Relaxed structures from a DFT study of SiPh(OMe)3 adsorbed on Si(100)-(2×1), with one OH and one H on each dimer, and every OH on the same side of the row

They can include metastable forms and reference structures, such as a clean host or a free molecule. Learned potentials proposed many of the starting structures, and made any amorphous part.

A slab (C9H62O11Si113), relaxed in r2SCAN+rVV10 with the first 64 atoms held:
195
Lattice="15.3747 0 0 0 15.3747 0 0 0 35" pbc="T T F"
H 1.139 0 5.006
H 2.704 0 5.006
H 4.983 0 5.006
H 6.548 0 5.006
H 8.827 0 5.006
H 10.392 0 5.006
H 12.671 0 5.006
H 14.235 0 5.006
H 1.137 3.844 5
H 2.707 3.844 5
H 4.98 3.844 5
H 6.551 3.844 5
H 8.824 3.844 5
H 10.395 3.844 5
H 12.668 3.844 5
H 14.238 3.844 5
H 1.139 7.687 5.006
H 2.704 7.687 5.006
H 4.983 7.687 5.006
H 6.548 7.687 5.006
H 8.827 7.687 5.006
H 10.392 7.687 5.006
H 12.671 7.687 5.006
H 14.235 7.687 5.006
H 1.137 11.531 5
H 2.707 11.531 5
H 4.98 11.531 5
H 6.551 11.531 5
H 8.824 11.531 5
H 10.395 11.531 5
H 12.668 11.531 5
H 14.238 11.531 5
Si 0 0 5.928
Si 3.844 0 5.928
Si 7.687 0 5.928
Si 11.531 0 5.928
Si 0 3.844 5.928
Si 3.844 3.844 5.928
Si 7.687 3.844 5.928
Si 11.531 3.844 5.928
Si 0 7.687 5.928
Si 3.844 7.687 5.928
Si 7.687 7.687 5.928
Si 11.531 7.687 5.928
Si 0 11.531 5.928
Si 3.844 11.531 5.928
Si 7.687 11.531 5.928
Si 11.531 11.531 5.928
Si 0 1.922 7.287
Si 3.844 1.922 7.287
Si 7.687 1.922 7.287
Si 11.531 1.922 7.287
Si 0 5.766 7.287
Si 3.844 5.766 7.287
Si 7.687 5.766 7.287
Si 11.531 5.766 7.287
Si 0 9.609 7.287
Si 3.844 9.609 7.287
Si 7.687 9.609 7.287
Si 11.531 9.609 7.287
Si 0 13.453 7.287
Si 3.844 13.453 7.287
Si 7.687 13.453 7.287
Si 11.531 13.453 7.287
Si 1.924 1.954 8.643
Si 5.765 1.955 8.645
Si 9.609 1.954 8.643
Si 13.452 1.959 8.646
Si 1.923 5.736 8.645
Si 5.763 5.731 8.639
Si 9.614 5.735 8.643
Si 1.923 9.64 8.644
Si 5.765 9.639 8.642
Si 9.61 9.641 8.643
Si 13.453 9.64 8.647
Si 1.924 13.421 8.645
Si 5.762 13.422 8.64
Si 9.614 13.423 8.644
Si 13.45 13.423 8.648
Si 13.45 5.743 8.652
Si 1.928 0.001 9.921
Si 5.756 -0.001 9.918
Si 9.617 0.002 9.922
Si 13.444 0.005 9.924
Si 1.921 7.689 9.925
Si 5.764 7.681 9.914
Si 9.617 7.688 9.92
Si 13.448 7.697 9.942
Si 1.928 3.843 10.079
Si 5.763 3.846 10.082
Si 9.614 3.843 10.079
Si 13.447 3.848 10.087
Si 1.922 11.529 10.081
Si 5.763 11.532 10.072
Si 9.616 11.53 10.078
Si 13.453 11.529 10.085
Si 3.847 7.672 11.239
Si 7.688 7.658 11.222
Si 7.684 15.346 11.219
Si 0 15.353 11.226
Si 11.53 0.008 11.263
Si 0.005 7.682 11.254
Si 11.521 7.694 11.267
Si 3.843 15.369 11.257
Si 0.005 3.842 11.469
Si 3.845 3.839 11.488
Si 7.691 3.848 11.47
Si 11.525 3.837 11.494
Si 0.002 11.514 11.481
Si 3.846 11.526 11.475
Si 7.687 11.524 11.46
Si 11.533 11.518 11.487
Si 7.675 1.808 12.674
Si 15.366 1.809 12.692
Si 0.012 5.852 12.73
Si 3.845 5.861 12.736
Si 7.696 5.861 12.737
Si 11.518 5.861 12.737
Si 3.849 9.501 12.715
Si 7.686 9.492 12.676
Si 0.002 13.538 12.719
Si 3.846 13.541 12.735
Si 7.686 13.535 12.718
Si 11.53 13.544 12.725
Si 3.841 1.822 12.752
Si 11.521 1.827 12.776
Si -0.001 9.503 12.75
Si 11.528 9.515 12.775
Si 1.891 1.206 13.94
Si 5.783 1.206 13.944
Si 9.554 1.19 13.938
Si 13.455 6.438 13.931
Si 5.771 6.482 13.939
Si 5.779 8.905 13.927
Si 9.605 14.148 13.933
Si 1.919 14.159 13.938
Si 5.772 14.158 13.939
Si 13.456 14.162 13.923
Si 13.469 1.206 13.96
Si 1.927 6.482 13.953
Si 9.608 6.501 13.962
Si 13.46 8.842 13.977
Si 1.934 8.91 13.958
Si 9.567 8.933 13.972
H 13.455 5.926 15.335
H 5.773 5.971 15.344
H 1.911 13.646 15.344
H 5.781 13.643 15.343
H 9.594 13.635 15.336
H 13.461 13.631 15.317
H 1.93 5.955 15.351
H 9.6 5.969 15.36
O 1.717 1.849 15.473
O 5.803 1.844 15.483
O 9.321 1.798 15.477
O 13.511 1.806 15.515
O 1.932 9.578 15.485
O 5.752 9.563 15.459
O 9.306 9.597 15.469
O 13.477 9.207 15.58
H 6.689 1.976 15.839
H 14.398 1.99 15.845
H 2.8 9.645 15.896
H 6.624 9.682 15.853
H 13.427 10.129 15.899
H 2.518 1.911 16.001
H 10.035 9.906 16.033
H 9.887 1.403 16.15
H 0.022 10.991 16.836
H 15.056 12.736 16.811
O 13.408 11.502 16.947
H 11.976 8.4 17.225
C 14.78 11.782 17.262
O 11.112 10.267 17.518
H 12.87 14.298 17.514
C 11.808 14.278 17.737
H 11.666 1.043 17.75
C 11.127 0.109 17.867
H 10.339 8.416 17.94
C 11.314 8.901 17.931
C 11.146 13.054 17.893
Si 12.119 11.486 17.95
C 9.766 0.104 18.16
C 9.771 13.073 18.16
H 9.233 1.04 18.287
H 14.925 11.821 18.342
H 9.232 12.136 18.262
C 9.085 14.273 18.289
H 8.021 14.271 18.494
H 11.753 8.865 18.93
O 12.736 11.229 19.44
H 11.126 10.679 20.646
C 11.976 11.369 20.633
H 11.6 12.39 20.741
H 12.628 11.138 21.474

A slab (C9H62O11Si113), relaxed in r2SCAN+rVV10 with the first 64 atoms held:
195
Lattice="15.3747 0 0 0 15.3747 0 0 0 35" pbc="T T F"
H 1.139 0 5.006
H 2.704 0 5.006
H 4.983 0 5.006
H 6.548 0 5.006
H 8.827 0 5.006
H 10.392 0 5.006
H 12.671 0 5.006
H 14.235 0 5.006
H 1.137 3.844 5
H 2.707 3.844 5
H 4.98 3.844 5
H 6.551 3.844 5
H 8.824 3.844 5
H 10.395 3.844 5
H 12.668 3.844 5
H 14.238 3.844 5
H 1.139 7.687 5.006
H 2.704 7.687 5.006
H 4.983 7.687 5.006
H 6.548 7.687 5.006
H 8.827 7.687 5.006
H 10.392 7.687 5.006
H 12.671 7.687 5.006
H 14.235 7.687 5.006
H 1.137 11.531 5
H 2.707 11.531 5
H 4.98 11.531 5
H 6.551 11.531 5
H 8.824 11.531 5
H 10.395 11.531 5
H 12.668 11.531 5
H 14.238 11.531 5
Si 0 0 5.928
Si 3.844 0 5.928
Si 7.687 0 5.928
Si 11.531 0 5.928
Si 0 3.844 5.928
Si 3.844 3.844 5.928
Si 7.687 3.844 5.928
Si 11.531 3.844 5.928
Si 0 7.687 5.928
Si 3.844 7.687 5.928
Si 7.687 7.687 5.928
Si 11.531 7.687 5.928
Si 0 11.531 5.928
Si 3.844 11.531 5.928
Si 7.687 11.531 5.928
Si 11.531 11.531 5.928
Si 0 1.922 7.287
Si 3.844 1.922 7.287
Si 7.687 1.922 7.287
Si 11.531 1.922 7.287
Si 0 5.766 7.287
Si 3.844 5.766 7.287
Si 7.687 5.766 7.287
Si 11.531 5.766 7.287
Si 0 9.609 7.287
Si 3.844 9.609 7.287
Si 7.687 9.609 7.287
Si 11.531 9.609 7.287
Si 0 13.453 7.287
Si 3.844 13.453 7.287
Si 7.687 13.453 7.287
Si 11.531 13.453 7.287
Si 1.922 1.954 8.645
Si 5.765 1.953 8.642
Si 9.61 1.956 8.642
Si 13.453 1.955 8.648
Si 1.923 5.734 8.644
Si 5.764 5.736 8.642
Si 9.611 5.737 8.644
Si 13.451 5.731 8.649
Si 1.922 9.642 8.645
Si 5.765 9.638 8.643
Si 9.61 9.642 8.644
Si 13.453 9.643 8.645
Si 1.923 13.423 8.644
Si 5.763 13.415 8.638
Si 9.613 13.423 8.642
Si 13.451 13.432 8.651
Si 1.923 0 9.923
Si 9.62 0.002 9.918
Si 13.45 0.011 9.941
Si 1.921 7.687 9.922
Si 5.763 7.687 9.925
Si 9.611 7.69 9.925
Si 13.451 7.689 9.923
Si 5.76 15.368 9.908
Si 1.921 3.844 10.082
Si 5.762 3.846 10.075
Si 9.617 3.846 10.079
Si 13.45 3.84 10.093
Si 1.921 11.533 10.082
Si 5.764 11.527 10.076
Si 9.613 11.531 10.079
Si 13.454 11.535 10.079
Si -0.001 7.668 11.241
Si 3.841 7.673 11.246
Si 7.687 7.669 11.243
Si 11.532 7.679 11.249
Si 7.685 15.343 11.21
Si 0.008 15.366 11.25
Si 3.848 15.36 11.24
Si 11.524 0.016 11.266
Si 0.003 3.832 11.486
Si 3.844 3.836 11.479
Si 7.689 3.842 11.46
Si 11.526 3.827 11.498
Si -0.001 11.535 11.48
Si 3.845 11.526 11.478
Si 7.686 11.52 11.47
Si 11.534 11.534 11.479
Si 0.012 1.812 12.736
Si 3.845 1.811 12.723
Si 7.68 1.803 12.662
Si 0 5.853 12.735
Si 3.841 5.854 12.734
Si 7.688 5.85 12.732
Si 11.532 5.856 12.732
Si 3.835 9.504 12.726
Si 7.678 9.501 12.719
Si 11.527 9.511 12.731
Si 15.367 9.504 12.71
Si 3.844 13.543 12.729
Si 7.683 13.537 12.714
Si 15.368 13.55 12.741
Si 11.54 13.555 12.726
Si 11.514 1.824 12.789
Si 5.784 1.212 13.923
Si 1.921 6.476 13.946
Si 5.766 6.471 13.942
Si 9.61 6.475 13.941
Si 13.453 6.474 13.945
Si 1.902 8.899 13.944
Si 5.755 8.893 13.946
Si 9.595 8.898 13.945
Si 13.451 8.897 13.947
Si 9.606 14.143 13.924
Si 1.925 14.157 13.944
Si 5.77 14.165 13.932
Si 1.933 1.206 13.97
Si 9.54 1.186 13.957
Si 13.477 1.239 13.984
Si 13.447 14.178 13.955
H 5.767 5.957 15.346
H 9.61 5.962 15.348
H 1.948 13.619 15.339
H 9.593 13.61 15.323
H 13.421 13.597 15.325
H 5.782 13.653 15.338
H 1.921 5.964 15.351
H 13.452 5.963 15.351
O 1.95 1.823 15.513
O 9.265 1.755 15.496
O 5.798 1.859 15.46
O 13.661 1.949 15.452
O 5.67 9.536 15.483
O 9.497 9.542 15.484
O 13.407 9.54 15.489
O 1.788 9.554 15.477
H 6.686 2.032 15.797
H 2.825 1.994 15.874
H 14.273 9.659 15.892
H 2.615 9.597 15.968
H 6.51 9.597 15.95
H 10.333 9.599 15.955
H 9.598 1.188 16.221
H 12.996 1.846 16.158
H 10.518 3.253 17.052
H 12.111 3.938 17.452
H 0.207 11.997 17.481
H 0.768 14.408 17.491
O 10.034 0.178 17.569
O 12.002 1.902 17.598
C 14.802 12.733 17.642
C 15.12 14.087 17.647
H 8.031 15.139 17.633
C 11.374 3.186 17.726
H 14.385 0.712 17.809
H 13.23 11.276 17.803
C 13.484 12.329 17.823
H 9.084 13.728 17.83
C 14.122 15.035 17.831
C 12.486 13.279 18.004
C 12.786 14.648 18.008
H 11.46 12.946 18.127
C 8.952 14.779 18.091
Si 11.463 0.523 18.292
H 11.05 3.349 18.756
H 8.889 14.891 19.174
O 11.094 0.727 19.866
H 12.824 0.069 20.826
H 12.593 1.832 20.795
C 12.082 0.87 20.882
H 11.579 0.823 21.847

A slab (C9H62O11Si113), relaxed in r2SCAN+rVV10 with the first 64 atoms held:
195
Lattice="15.3747 0 0 0 15.3747 0 0 0 35" pbc="T T F"
H 1.139 0 5.006
H 2.704 0 5.006
H 4.983 0 5.006
H 6.548 0 5.006
H 8.827 0 5.006
H 10.392 0 5.006
H 12.671 0 5.006
H 14.235 0 5.006
H 1.137 3.844 5
H 2.707 3.844 5
H 4.98 3.844 5
H 6.551 3.844 5
H 8.824 3.844 5
H 10.395 3.844 5
H 12.668 3.844 5
H 14.238 3.844 5
H 1.139 7.687 5.006
H 2.704 7.687 5.006
H 4.983 7.687 5.006
H 6.548 7.687 5.006
H 8.827 7.687 5.006
H 10.392 7.687 5.006
H 12.671 7.687 5.006
H 14.235 7.687 5.006
H 1.137 11.531 5
H 2.707 11.531 5
H 4.98 11.531 5
H 6.551 11.531 5
H 8.824 11.531 5
H 10.395 11.531 5
H 12.668 11.531 5
H 14.238 11.531 5
Si 0 0 5.928
Si 3.844 0 5.928
Si 7.687 0 5.928
Si 11.531 0 5.928
Si 0 3.844 5.928
Si 3.844 3.844 5.928
Si 7.687 3.844 5.928
Si 11.531 3.844 5.928
Si 0 7.687 5.928
Si 3.844 7.687 5.928
Si 7.687 7.687 5.928
Si 11.531 7.687 5.928
Si 0 11.531 5.928
Si 3.844 11.531 5.928
Si 7.687 11.531 5.928
Si 11.531 11.531 5.928
Si 0 1.922 7.287
Si 3.844 1.922 7.287
Si 7.687 1.922 7.287
Si 11.531 1.922 7.287
Si 0 5.766 7.287
Si 3.844 5.766 7.287
Si 7.687 5.766 7.287
Si 11.531 5.766 7.287
Si 0 9.609 7.287
Si 3.844 9.609 7.287
Si 7.687 9.609 7.287
Si 11.531 9.609 7.287
Si 0 13.453 7.287
Si 3.844 13.453 7.287
Si 7.687 13.453 7.287
Si 11.531 13.453 7.287
Si 1.922 1.954 8.644
Si 5.764 1.951 8.643
Si 9.61 1.954 8.644
Si 13.452 1.955 8.645
Si 1.924 5.737 8.643
Si 5.763 5.731 8.639
Si 9.613 5.735 8.642
Si 1.923 9.643 8.644
Si 5.765 9.64 8.643
Si 9.611 9.642 8.645
Si 13.452 9.644 8.648
Si 1.924 13.421 8.643
Si 5.763 13.42 8.642
Si 9.613 13.423 8.645
Si 13.45 13.42 8.649
Si 13.45 5.744 8.65
Si 1.923 0 9.921
Si 9.615 0.002 9.925
Si 13.446 0.002 9.925
Si 1.924 7.689 9.922
Si 5.761 7.682 9.913
Si 9.617 7.686 9.92
Si 13.448 7.698 9.939
Si 5.758 15.371 9.92
Si 1.925 3.845 10.078
Si 5.761 3.842 10.074
Si 9.614 3.844 10.079
Si 13.451 3.846 10.08
Si 1.921 11.532 10.082
Si 5.765 11.531 10.079
Si 9.617 11.533 10.081
Si 13.449 11.53 10.093
Si 0.008 7.686 11.245
Si 3.847 7.672 11.242
Si 7.686 7.66 11.22
Si 7.684 15.349 11.227
Si 3.841 15.365 11.249
Si 15.372 15.353 11.233
Si 11.53 0 11.261
Si 11.523 7.695 11.266
Si 0.001 3.845 11.47
Si 3.845 3.838 11.48
Si 7.685 3.836 11.462
Si 11.533 3.841 11.486
Si 0.002 11.524 11.485
Si 3.844 11.524 11.479
Si 7.691 11.524 11.468
Si 11.526 11.521 11.5
Si 3.836 1.82 12.736
Si 7.68 1.808 12.69
Si 15.367 1.814 12.694
Si 7.686 5.849 12.716
Si 0.004 5.862 12.725
Si 3.846 5.855 12.733
Si 11.534 5.86 12.736
Si 0.007 9.506 12.737
Si 3.846 9.499 12.724
Si 7.685 9.488 12.684
Si 3.841 13.542 12.733
Si 7.686 13.538 12.728
Si 15.37 13.545 12.735
Si 11.532 13.551 12.744
Si 11.527 1.828 12.757
Si 11.511 9.509 12.776
Si 1.895 1.21 13.937
Si 5.768 1.206 13.936
Si 9.58 1.198 13.947
Si 1.923 6.474 13.941
Si 5.773 6.473 13.936
Si 9.603 6.456 13.937
Si 13.461 6.482 13.94
Si 5.778 8.896 13.932
Si 1.919 14.163 13.943
Si 5.766 14.159 13.937
Si 13.466 1.224 13.96
Si 1.931 8.896 13.963
Si 9.553 8.878 13.976
Si 13.462 8.91 13.968
Si 9.601 14.159 13.951
Si 13.455 14.172 13.956
H 9.58 5.911 15.33
H 13.485 5.939 15.332
H 1.919 5.95 15.343
H 5.782 5.958 15.34
H 5.771 13.649 15.343
H 1.919 13.654 15.348
H 9.592 13.648 15.356
H 13.46 13.65 15.357
O 9.475 1.742 15.524
O 5.725 1.847 15.477
O 1.745 1.86 15.469
O 13.484 1.89 15.489
O 1.93 9.506 15.511
O 5.759 9.543 15.468
O 9.284 9.468 15.5
O 13.505 9.555 15.482
H 9.766 2.648 15.668
H 6.574 1.846 15.931
H 14.364 1.964 15.874
H 6.634 9.645 15.862
H 2.802 9.667 15.884
H 2.553 1.892 15.991
H 13.446 8.928 16.229
H 9.916 9.232 16.207
H 11.401 3.111 17.264
H 10.638 11.169 17.271
H 12.608 5.247 17.401
H 12.361 10.759 17.378
H 15.343 7.983 17.526
C 10.869 4.01 17.557
C 11.552 5.219 17.646
O 13.301 7.894 17.578
O 11.011 9.184 17.608
H 8.98 3.019 17.802
C 11.374 10.566 17.8
C 9.51 3.963 17.854
C 10.895 6.392 18.037
C 8.834 5.124 18.22
C 14.562 7.585 18.174
C 9.522 6.325 18.316
H 14.685 6.503 18.259
Si 11.83 7.956 18.305
H 7.773 5.087 18.435
H 8.987 7.224 18.606
H 11.356 10.809 18.863
H 14.644 8.044 19.16
O 12.016 8.311 19.883
H 11.475 6.524 20.807
H 13.166 7.024 21.038
C 12.136 7.383 20.95
H 11.863 7.892 21.874

A slab (C9H62O11Si113), relaxed in r2SCAN+rVV10 with the first 64 atoms held:
195
Lattice="15.3747 0 0 0 15.3747 0 0 0 35" pbc="T T F"
H 1.139 0 5.006
H 2.704 0 5.006
H 4.983 0 5.006
H 6.548 0 5.006
H 8.827 0 5.006
H 10.392 0 5.006
H 12.671 0 5.006
H 14.235 0 5.006
H 1.137 3.844 5
H 2.707 3.844 5
H 4.98 3.844 5
H 6.551 3.844 5
H 8.824 3.844 5
H 10.395 3.844 5
H 12.668 3.844 5
H 14.238 3.844 5
H 1.139 7.687 5.006
H 2.704 7.687 5.006
H 4.983 7.687 5.006
H 6.548 7.687 5.006
H 8.827 7.687 5.006
H 10.392 7.687 5.006
H 12.671 7.687 5.006
H 14.235 7.687 5.006
H 1.137 11.531 5
H 2.707 11.531 5
H 4.98 11.531 5
H 6.551 11.531 5
H 8.824 11.531 5
H 10.395 11.531 5
H 12.668 11.531 5
H 14.238 11.531 5
Si 0 0 5.928
Si 3.844 0 5.928
Si 7.687 0 5.928
Si 11.531 0 5.928
Si 0 3.844 5.928
Si 3.844 3.844 5.928
Si 7.687 3.844 5.928
Si 11.531 3.844 5.928
Si 0 7.687 5.928
Si 3.844 7.687 5.928
Si 7.687 7.687 5.928
Si 11.531 7.687 5.928
Si 0 11.531 5.928
Si 3.844 11.531 5.928
Si 7.687 11.531 5.928
Si 11.531 11.531 5.928
Si 0 1.922 7.287
Si 3.844 1.922 7.287
Si 7.687 1.922 7.287
Si 11.531 1.922 7.287
Si 0 5.766 7.287
Si 3.844 5.766 7.287
Si 7.687 5.766 7.287
Si 11.531 5.766 7.287
Si 0 9.609 7.287
Si 3.844 9.609 7.287
Si 7.687 9.609 7.287
Si 11.531 9.609 7.287
Si 0 13.453 7.287
Si 3.844 13.453 7.287
Si 7.687 13.453 7.287
Si 11.531 13.453 7.287
Si 1.923 1.953 8.643
Si 5.765 1.955 8.647
Si 9.61 1.955 8.644
Si 13.452 1.953 8.642
Si 1.923 5.735 8.643
Si 5.766 5.732 8.647
Si 9.609 5.735 8.645
Si 13.453 5.736 8.643
Si 1.922 9.641 8.644
Si 5.766 9.643 8.645
Si 9.609 9.642 8.645
Si 13.453 9.64 8.645
Si 1.924 13.421 8.642
Si 9.61 13.424 8.644
Si 13.451 13.417 8.64
Si 5.765 13.431 8.65
Si 5.762 0.01 9.938
Si 9.613 0.002 9.923
Si 1.919 7.688 9.923
Si 5.766 7.689 9.922
Si 9.605 7.689 9.924
Si 13.453 7.688 9.925
Si 1.93 15.373 9.919
Si 13.448 15.369 9.912
Si 1.928 3.845 10.078
Si 5.764 3.841 10.088
Si 9.609 3.844 10.082
Si 13.451 3.845 10.075
Si 1.922 11.531 10.079
Si 5.767 11.535 10.081
Si 9.61 11.532 10.081
Si 13.454 11.529 10.08
Si -0.001 7.673 11.249
Si 3.843 7.67 11.238
Si 7.684 7.676 11.249
Si 11.528 7.671 11.241
Si -0.001 15.345 11.216
Si 7.695 15.373 11.245
Si 11.535 15.36 11.243
Si 3.836 0.005 11.264
Si 0.001 3.838 11.464
Si 3.842 3.827 11.49
Si 7.69 3.836 11.483
Si 11.533 3.835 11.478
Si 0.001 11.524 11.479
Si 3.844 11.534 11.477
Si 7.689 11.53 11.48
Si 11.533 11.529 11.478
Si 7.694 1.819 12.736
Si 11.535 1.813 12.725
Si 15.371 1.802 12.672
Si -0.001 5.848 12.731
Si 3.845 5.853 12.729
Si 7.687 5.856 12.736
Si 11.529 5.853 12.731
Si 3.835 9.504 12.709
Si 7.678 9.508 12.73
Si 11.521 9.502 12.716
Si 15.367 9.504 12.733
Si 0.005 13.543 12.723
Si 3.842 13.549 12.736
Si 11.534 13.544 12.736
Si 7.695 13.551 12.728
Si 3.824 1.822 12.772
Si 13.47 1.213 13.93
Si 1.923 6.468 13.937
Si 5.764 6.476 13.945
Si 9.61 6.474 13.944
Si 13.452 6.469 13.941
Si 1.919 8.889 13.942
Si 5.744 8.899 13.945
Si 9.6 8.896 13.948
Si 13.434 8.891 13.945
Si 1.92 14.162 13.943
Si 5.771 14.163 13.936
Si 9.613 14.165 13.947
Si 13.462 14.165 13.937
Si 1.864 1.208 13.969
Si 5.773 1.21 13.961
Si 9.617 1.215 13.963
H 1.924 5.959 15.344
H 9.611 5.959 15.348
H 13.451 5.956 15.346
H 1.907 13.628 15.335
H 5.789 13.638 15.336
H 9.61 13.64 15.347
H 13.468 13.651 15.343
H 5.758 5.963 15.35
O 1.577 1.833 15.475
O 5.817 1.843 15.483
O 9.609 1.844 15.505
O 13.465 1.863 15.465
O 1.881 9.517 15.49
O 5.626 9.55 15.482
O 9.52 9.541 15.485
O 13.317 9.533 15.482
H 14.345 1.974 15.844
H 10.481 1.977 15.89
H 2.751 9.632 15.888
H 10.362 9.616 15.944
H 6.455 9.598 15.969
H 14.138 9.558 15.983
H 5.749 1.23 16.236
H 2.246 1.724 16.18
H 2.999 3.849 16.971
H 4.717 3.431 17.124
H 3.906 11.284 17.289
O 3.352 1.915 17.538
C 3.728 3.301 17.567
H 1.44 11.146 17.553
C 3.331 12.163 17.562
H 5.061 13.427 17.628
H 7.356 1.778 17.677
C 1.952 12.087 17.716
C 3.986 13.374 17.75
O 5.686 0.588 17.891
C 1.227 13.226 18.05
C 3.271 14.532 18.082
H 0.15 13.171 18.156
C 1.88 14.438 18.228
Si 4.128 0.755 18.39
C 6.839 1.222 18.46
H 1.301 15.322 18.477
H 3.713 3.673 18.593
H 7.506 0.452 18.849
H 6.556 1.902 19.266
O 4.102 1.253 19.944
H 5.597 0.194 20.942
C 4.531 0.426 21.02
H 3.967 14.864 21.042
H 4.356 0.967 21.948

A slab (C9H62O11Si113), relaxed in r2SCAN+rVV10 with the first 64 atoms held:
195
Lattice="15.3747 0 0 0 15.3747 0 0 0 35" pbc="T T F"
H 1.139 0 5.006
H 2.704 0 5.006
H 4.983 0 5.006
H 6.548 0 5.006
H 8.827 0 5.006
H 10.392 0 5.006
H 12.671 0 5.006
H 14.235 0 5.006
H 1.137 3.844 5
H 2.707 3.844 5
H 4.98 3.844 5
H 6.551 3.844 5
H 8.824 3.844 5
H 10.395 3.844 5
H 12.668 3.844 5
H 14.238 3.844 5
H 1.139 7.687 5.006
H 2.704 7.687 5.006
H 4.983 7.687 5.006
H 6.548 7.687 5.006
H 8.827 7.687 5.006
H 10.392 7.687 5.006
H 12.671 7.687 5.006
H 14.235 7.687 5.006
H 1.137 11.531 5
H 2.707 11.531 5
H 4.98 11.531 5
H 6.551 11.531 5
H 8.824 11.531 5
H 10.395 11.531 5
H 12.668 11.531 5
H 14.238 11.531 5
Si 0 0 5.928
Si 3.844 0 5.928
Si 7.687 0 5.928
Si 11.531 0 5.928
Si 0 3.844 5.928
Si 3.844 3.844 5.928
Si 7.687 3.844 5.928
Si 11.531 3.844 5.928
Si 0 7.687 5.928
Si 3.844 7.687 5.928
Si 7.687 7.687 5.928
Si 11.531 7.687 5.928
Si 0 11.531 5.928
Si 3.844 11.531 5.928
Si 7.687 11.531 5.928
Si 11.531 11.531 5.928
Si 0 1.922 7.287
Si 3.844 1.922 7.287
Si 7.687 1.922 7.287
Si 11.531 1.922 7.287
Si 0 5.766 7.287
Si 3.844 5.766 7.287
Si 7.687 5.766 7.287
Si 11.531 5.766 7.287
Si 0 9.609 7.287
Si 3.844 9.609 7.287
Si 7.687 9.609 7.287
Si 11.531 9.609 7.287
Si 0 13.453 7.287
Si 3.844 13.453 7.287
Si 7.687 13.453 7.287
Si 11.531 13.453 7.287
Si 1.923 1.955 8.646
Si 5.765 1.957 8.646
Si 9.609 1.956 8.644
Si 13.453 1.955 8.645
Si 1.929 5.736 8.647
Si 5.759 5.737 8.648
Si 9.614 5.733 8.643
Si 13.448 5.731 8.642
Si 1.924 9.64 8.644
Si 5.764 9.64 8.645
Si 9.61 9.639 8.643
Si 13.451 9.64 8.642
Si 1.925 13.423 8.645
Si 5.763 13.423 8.645
Si 9.611 13.424 8.642
Si 13.451 13.425 8.642
Si 1.919 0.001 9.925
Si 5.764 0.003 9.922
Si 9.606 0.003 9.922
Si 13.452 0.002 9.924
Si 1.939 7.689 9.927
Si 5.747 7.69 9.929
Si 9.623 7.685 9.92
Si 13.437 7.684 9.916
Si 1.925 3.845 10.086
Si 5.763 3.846 10.086
Si 9.61 3.844 10.084
Si 13.454 3.843 10.084
Si 1.931 11.531 10.079
Si 5.758 11.53 10.079
Si 9.617 11.532 10.074
Si 13.446 11.533 10.073
Si 7.688 7.648 11.209
Si 15.37 7.645 11.203
Si 3.843 15.364 11.242
Si 7.685 15.36 11.244
Si 11.527 15.365 11.239
Si 15.372 15.358 11.248
Si 3.841 7.704 11.29
Si 11.532 7.691 11.269
Si 0.002 3.834 11.484
Si 3.844 3.847 11.492
Si 7.687 3.835 11.483
Si 11.533 3.843 11.484
Si -0.001 11.531 11.453
Si 3.845 11.515 11.496
Si 7.691 11.533 11.455
Si 11.532 11.521 11.486
Si 7.687 9.489 12.644
Si 15.361 9.485 12.633
Si 3.837 1.813 12.727
Si 7.678 1.811 12.73
Si 11.524 1.816 12.723
Si 15.371 1.811 12.734
Si 0 5.857 12.727
Si 7.686 5.856 12.73
Si 11.536 5.861 12.743
Si -0.001 13.533 12.731
Si 3.846 13.542 12.724
Si 7.69 13.538 12.728
Si 11.529 13.545 12.722
Si 3.841 5.867 12.756
Si 3.838 9.526 12.814
Si 11.535 9.518 12.775
Si 9.599 1.206 13.95
Si 9.606 6.477 13.942
Si 13.462 6.483 13.946
Si 1.84 8.912 13.947
Si 9.562 8.898 13.928
Si 13.495 8.908 13.948
Si 1.925 14.145 13.936
Si 5.768 14.147 13.94
Si 9.611 14.157 13.941
Si 13.449 14.154 13.936
Si 1.916 1.193 13.956
Si 5.752 1.195 13.953
Si 13.439 1.203 13.95
Si 1.91 6.487 13.955
Si 5.773 6.487 13.952
Si 5.822 8.912 13.955
H 9.595 5.973 15.349
H 13.472 5.963 15.348
H 1.934 13.603 15.325
H 5.776 13.616 15.337
H 9.613 13.637 15.342
H 13.424 13.633 15.336
H 1.886 5.958 15.353
H 5.79 5.968 15.356
O 1.472 9.589 15.42
O 9.304 9.552 15.447
O 1.836 1.822 15.498
O 5.642 1.827 15.494
O 9.502 1.849 15.483
O 13.324 1.842 15.485
O 5.988 9.556 15.481
O 13.584 9.559 15.475
H 6.907 9.687 15.748
H 14.488 9.639 15.806
H 2.681 1.916 15.95
H 6.471 1.897 15.978
H 10.331 1.906 15.968
H 14.145 1.893 15.984
H 2.127 9.533 16.131
H 10.043 9.534 16.061
H 0.464 11.775 16.699
H 4.078 14.612 16.792
H 15.32 13.459 16.905
H 4.63 8.04 17.023
H 4.404 10.462 17.321
C 0.017 12.489 17.401
H 2.474 14.829 17.526
C 3.77 8.43 17.552
O 3.302 12.917 17.634
C 3.444 14.333 17.635
C 3.644 9.807 17.731
H 14.385 12.15 17.654
H 2.886 6.502 17.899
C 2.791 7.572 18.044
C 2.538 10.347 18.405
O 0.77 12.614 18.601
H 3.914 14.679 18.561
C 1.686 8.09 18.711
Si 2.329 12.165 18.712
C 1.564 9.463 18.89
H 0.918 7.424 19.086
H 0.695 9.857 19.407
O 2.71 12.584 20.242
H 4.791 12.715 20.156
C 3.992 12.304 20.782
H 4.15 11.226 20.885
H 4.049 12.762 21.769

The free adsorbate (C9H14O3Si), relaxed in r2SCAN+rVV10:
27
C9H14O3Si
Si 0.347 -0.895 -0.093
C -1.826 0.823 -0.758
C -2.459 2.055 -0.872
C -1.815 3.211 -0.447
C -0.538 3.133 0.096
C 0.09 1.9 0.213
C -0.54 0.723 -0.215
H -2.335 -0.075 -1.087
H -3.457 2.114 -1.291
H -2.309 4.171 -0.536
H -0.035 4.032 0.433
H 1.083 1.849 0.65
C 0.644 -0.781 2.573
O 1.224 -0.955 1.289
H 0.104 0.169 2.64
H -0.051 -1.593 2.803
H 1.446 -0.784 3.31
C -0.456 -3.439 -0.294
O -0.783 -2.06 -0.187
H -1.382 -4.01 -0.23
H 0.21 -3.753 0.515
H 0.029 -3.648 -1.25
C 2.61 -0.402 -1.453
O 1.421 -1.159 -1.289
H 2.381 0.643 -1.682
H 3.228 -0.443 -0.552
H 3.168 -0.827 -2.286
